Relaxed structures: YRuO3

In YRuO3, every Y atom was replaced by In or Er. Each began in the structure of YRuO3, and the atoms and the lattice relaxed within its symmetry.

YRuO3 (Pnma), spin-polarized, relaxed in TM (VASP):
{"group": "Pnma", "cell": {"a": 5.914, "b": 7.537, "c": 5.137}, "sites": [["O", "4c", 0.0594, 0.75, 0.1346], ["O", "8d", 0.1895, 0.5587, 0.6712], ["Ru", "4a", 0, 0, 0], ["Y", "4c", 0.0847, 0.25, 0.465]]}

InRuO3 (Pnma), spin-polarized, relaxed in PBEsol (VASP):
{"group": "Pnma", "cell": {"a": 5.365, "b": 7.72, "c": 5.328}, "sites": [["In", "4c", 0.0567, 0.25, 0.4852], ["O", "4c", 0.0677, 0.75, 0.1306], ["O", "8d", 0.1925, 0.5703, 0.6921], ["Ru", "4a", 0, 0, 0]]}

InRuO3 (Pnma), spin-polarized, relaxed in TM (VASP):
{"group": "Pnma", "cell": {"a": 5.435, "b": 7.733, "c": 5.36}, "sites": [["In", "4c", 0.0613, 0.25, 0.4846], ["O", "4c", 0.0701, 0.75, 0.1341], ["O", "8d", 0.1879, 0.5701, 0.6878], ["Ru", "4a", 0, 0, 0]]}

InRuO3 (Pnma), held on the lattice of YRuO3, spin-polarized, relaxed in r2SCAN (VASP):
{"group": "Pnma", "cell": {"a": 5.859, "b": 7.554, "c": 5.178}, "sites": [["In", "4c", 0.0567, 0.25, 0.4882], ["O", "4c", 0.0909, 0.75, 0.1241], ["O", "8d", 0.1812, 0.5615, 0.6748], ["Ru", "4a", 0, 0, 0]]}

InRuO3 (Pnma), held on the lattice of YRuO3, spin-polarized, relaxed in PBEsol (VASP):
{"group": "Pnma", "cell": {"a": 5.82, "b": 7.498, "c": 5.118}, "sites": [["In", "4c", 0.0552, 0.25, 0.4853], ["O", "4c", 0.0891, 0.75, 0.1224], ["O", "8d", 0.1907, 0.561, 0.6778], ["Ru", "4a", 0, 0, 0]]}

InRuO3 (Pnma), held on the lattice of YRuO3, spin-polarized, relaxed in TM (VASP):
{"group": "Pnma", "cell": {"a": 5.915, "b": 7.536, "c": 5.138}, "sites": [["In", "4c", 0.0608, 0.25, 0.4824], ["O", "4c", 0.0911, 0.75, 0.1273], ["O", "8d", 0.1866, 0.5616, 0.6738], ["Ru", "4a", 0, 0, 0]]}
